Relaxed structures from a DFT study of the gas-phase reaction Si(OCH3)3(CH2CH2CH3) + Si(O)(OSiH3)3 → Si(OCH3)3(CHCH2CH3) + Si(OH)(OSiH3)3; second reactant: a molecular model of a non-bridging oxygen, surface modeled: silica

They can include metastable forms and fragments. Learned potentials proposed many of the starting structures.

A free molecule (6 C, 15 H, 3 O and 1 Si atoms, doublet), relaxed in ωB97X-D3(BJ):
25
pbc="F F F"
C 2.589 -0.526 0.907
H 3.621 -0.773 1.2
H 2.585 0.491 0.486
H 1.969 -0.508 1.817
C 2.049 -1.536 -0.105
H 2.113 -2.561 0.313
H 2.713 -1.565 -0.994
C 0.646 -1.29 -0.569
H 0.232 -2.059 -1.235
Si -0.418 0.139 -0.133
O -1.881 -0.016 -0.868
C -2.016 -0.029 -2.276
H -1.613 0.894 -2.727
H -3.086 -0.104 -2.525
H -1.493 -0.891 -2.727
O -0.733 0.267 1.47
C -1.463 -0.724 2.171
H -1.493 -0.446 3.236
H -2.496 -0.8 1.793
H -0.982 -1.715 2.081
O 0.332 1.522 -0.581
C -0.193 2.798 -0.247
H -1.233 2.911 -0.601
H 0.429 3.566 -0.731
H -0.177 2.957 0.844

The products' complex (6 C, 25 H, 7 O and 5 Si atoms, doublet), relaxed in ωB97X-D3(BJ):
43
pbc="F F F"
C 0.502 -2.141 3.151
H -0.412 -2.406 3.706
H 0.7 -2.953 2.433
H 1.338 -2.109 3.866
C 0.338 -0.805 2.424
H 1.291 -0.534 1.927
H 0.163 0.012 3.147
C -0.728 -0.809 1.375
H -0.837 -0.746 -1.651
H -0.941 -1.771 0.894
Si -1.538 0.704 0.766
O -1.943 0.386 -0.81
C -2.572 1.367 -1.627
H -3.408 1.849 -1.092
H -2.963 0.873 -2.528
H -1.847 2.14 -1.932
O -0.531 1.98 0.905
C -0.904 3.337 1.079
H -0.045 3.879 1.503
H -1.163 3.797 0.11
H -1.764 3.431 1.76
O -2.906 1.152 1.559
C -4.013 0.274 1.672
H -3.721 -0.681 2.141
H -4.455 0.057 0.684
H -4.777 0.755 2.301
O -0.12 -1.258 -2.074
Si 1.363 -1.108 -1.441
O 2.44 -1.184 -2.659
Si 2.376 -0.671 -4.219
H 1.561 0.569 -4.319
H 1.781 -1.718 -5.086
H 3.761 -0.385 -4.667
O 1.696 -2.302 -0.396
Si 3.01 -2.915 0.368
H 3.462 -1.985 1.435
H 2.624 -4.21 0.98
H 4.121 -3.128 -0.593
O 1.524 0.305 -0.648
Si 1.803 1.879 -1.015
H 0.623 2.502 -1.666
H 2.169 2.621 0.211
H 2.938 1.948 -1.975

The reactants' complex (6 C, 25 H, 7 O and 5 Si atoms, doublet), relaxed in ωB97X-D3(BJ):
43
pbc="F F F"
C 1.295 2.762 2.838
H 2.28 2.374 2.531
H 1.116 2.43 3.875
H 1.352 3.862 2.841
C 0.198 2.258 1.901
H -0.772 2.693 2.198
H 0.4 2.622 0.88
C 0.093 0.726 1.873
H 1.054 0.289 1.559
H -0.104 0.332 2.887
Si -1.226 0.107 0.74
O -1.281 -1.522 0.89
C -2.135 -2.312 0.074
H -2.237 -3.305 0.536
H -3.137 -1.858 -0.018
H -1.706 -2.432 -0.933
O -2.693 0.774 1.07
C -3.28 0.664 2.355
H -4.279 1.123 2.323
H -3.386 -0.391 2.661
H -2.678 1.19 3.117
O -0.976 0.498 -0.848
C -1.555 1.645 -1.467
H -1.35 2.557 -0.885
H -2.643 1.517 -1.563
H -1.104 1.752 -2.464
O 1.365 1.165 -1.106
Si 1.416 -0.294 -1.895
O 0.522 -0.345 -3.239
Si -0.736 -1.235 -3.802
H -0.684 -2.616 -3.257
H -0.633 -1.284 -5.281
H -2.029 -0.612 -3.425
O 2.986 -0.371 -2.319
Si 4.396 -0.368 -1.472
H 4.11 -0.538 -0.022
H 5.241 -1.491 -1.945
H 5.106 0.917 -1.685
O 1.033 -1.544 -0.948
Si 1.54 -2.671 0.126
H 1.719 -2.083 1.474
H 2.848 -3.21 -0.336
H 0.554 -3.776 0.165

The products' complex (6 C, 25 H, 7 O and 5 Si atoms, doublet), relaxed in ωB97X-D3(BJ):
43
pbc="F F F"
C -2.862 1.863 0.426
H -3.631 1.106 0.648
H -2.608 1.782 -0.641
H -3.308 2.856 0.589
C -1.622 1.665 1.298
H -0.867 2.438 1.049
H -1.87 1.854 2.361
C -0.97 0.324 1.182
H 1.408 -1.397 0.757
H -0.165 0.127 1.899
Si -1.355 -0.977 -0.043
O -0.149 -2.088 0.169
C 0.056 -3.127 -0.786
H 0.806 -3.822 -0.383
H -0.88 -3.679 -0.972
H 0.422 -2.707 -1.736
O -2.825 -1.674 0.177
C -3.244 -2.144 1.447
H -4.278 -2.51 1.359
H -2.604 -2.972 1.797
H -3.217 -1.339 2.201
O -1.35 -0.498 -1.601
C -2.442 -0.389 -2.496
H -2.285 -1.069 -3.348
H -2.494 0.643 -2.88
H -3.394 -0.642 -2.006
O 2.237 -0.903 0.913
Si 2.436 0.445 0.029
O 1.993 1.794 0.829
Si 2.156 2.404 2.34
H 1.227 1.717 3.275
H 1.814 3.847 2.292
H 3.548 2.233 2.829
O 4.019 0.569 -0.314
Si 5.255 -0.514 -0.303
H 5.642 -0.85 1.09
H 4.87 -1.758 -1.019
H 6.408 0.113 -0.996
O 1.54 0.371 -1.32
Si 0.799 1.468 -2.295
H 1.792 2.505 -2.685
H -0.326 2.146 -1.608
H 0.32 0.787 -3.52

The reactants' complex (6 C, 25 H, 7 O and 5 Si atoms, doublet), relaxed in ωB97X-D3(BJ):
43
pbc="F F F"
C -1.904 3.588 0.474
H -1.959 3.425 1.563
H -2.668 2.941 0.011
H -2.187 4.634 0.277
C -0.502 3.279 -0.053
H -0.461 3.478 -1.138
H 0.217 3.975 0.409
C -0.054 1.833 0.218
H 1.001 1.701 -0.068
H -0.097 1.609 1.296
Si -1.044 0.568 -0.708
O -0.126 -0.812 -0.883
C -0.721 -1.949 -1.506
H -1.297 -2.53 -0.769
H -1.392 -1.637 -2.323
H 0.08 -2.575 -1.921
O -2.491 0.208 -0.034
C -2.717 -0.117 1.328
H -3.8 -0.07 1.518
H -2.352 -1.131 1.557
H -2.207 0.59 2.003
O -1.384 1.03 -2.238
C -2.547 1.703 -2.683
H -2.713 1.453 -3.742
H -2.422 2.796 -2.599
H -3.434 1.401 -2.102
O 0.342 -0.99 1.466
Si 1.813 -1.524 0.912
O 2.654 -1.652 2.298
Si 3.663 -0.651 3.127
H 5.027 -0.708 2.545
H 3.704 -1.11 4.537
H 3.161 0.746 3.071
O 1.705 -2.977 0.205
Si 1.007 -4.431 0.509
H -0.26 -4.249 1.263
H 0.717 -5.081 -0.792
H 1.932 -5.284 1.295
O 2.602 -0.508 -0.068
Si 2.726 -0.297 -1.699
H 2.256 -1.494 -2.435
H 4.165 -0.081 -1.997
H 1.968 0.902 -2.125
